Relaxed point defects in CsTaP2O8 (C2/m)

Each is one defect in a periodic cell, named by the atoms that it adds and removes. Nearby atoms may have rearranged, and its site needn't be the most stable one. Unless it was free, the lattice is the bulk crystal's, which may come from another functional.

O in place of one Cs atom (Cs3O33P8Ta4, charge -3), loosely relaxed in r2SCAN:
48
Lattice="-8.7379 -5.2466 0.0092 8.7379 -5.2466 -0.0092 -0.5189 -5.2466 8.8634" pbc="T T T"
Cs -3.91 -7.91 0.048
Cs 4.086 -7.929 0.173
O 1.193 -7.699 1.202
O 5.758 -5.448 1.207
O 1.528 -2.985 1.239
O -2.78 -4.994 1.398
O -1.346 -7.748 1.597
P 0.034 -7.816 2.119
P 5.491 -5.416 2.657
P 1.182 -2.757 2.652
P -3.198 -5.223 2.796
O -8.313 -6.675 2.915
O 0.166 -9.15 2.978
O -3.942 -6.59 2.98
O -4.031 -9.368 3.074
O 4.588 -6.58 3.098
O 4.503 -9.423 3.241
O 0.149 -6.656 3.217
O 0.326 -3.892 3.261
O -1.99 -10.673 3.572
O -6.296 -7.909 3.57
O -2.048 -5.24 3.831
O 2.32 -7.895 4.018
Ta -0.132 -10.546 4.22
Ta -4.504 -7.931 4.311
Ta 3.997 -7.926 4.48
Ta -0.201 -5.336 4.54
O 1.685 -10.512 4.983
O -2.705 -7.963 5.02
O 6.063 -7.934 5.016
O 1.612 -5.341 5.304
O -0.553 -11.982 5.511
O -0.671 -9.215 5.625
O -4.997 -6.5 5.573
O -5.095 -9.234 5.671
O -0.738 -6.733 5.84
O 3.806 -6.442 5.833
O -0.699 -3.931 5.832
O 3.673 -9.312 5.946
P -1.529 -13.108 6.008
P 2.815 -10.588 6.051
P -1.56 -8.024 6.07
P -5.847 -10.499 6.195
O -1.915 -12.87 7.414
O 2.306 -10.825 7.42
O -2.067 -8.171 7.444
O -6.123 -10.42 7.642
Cs -0.58 -10.491 8.712
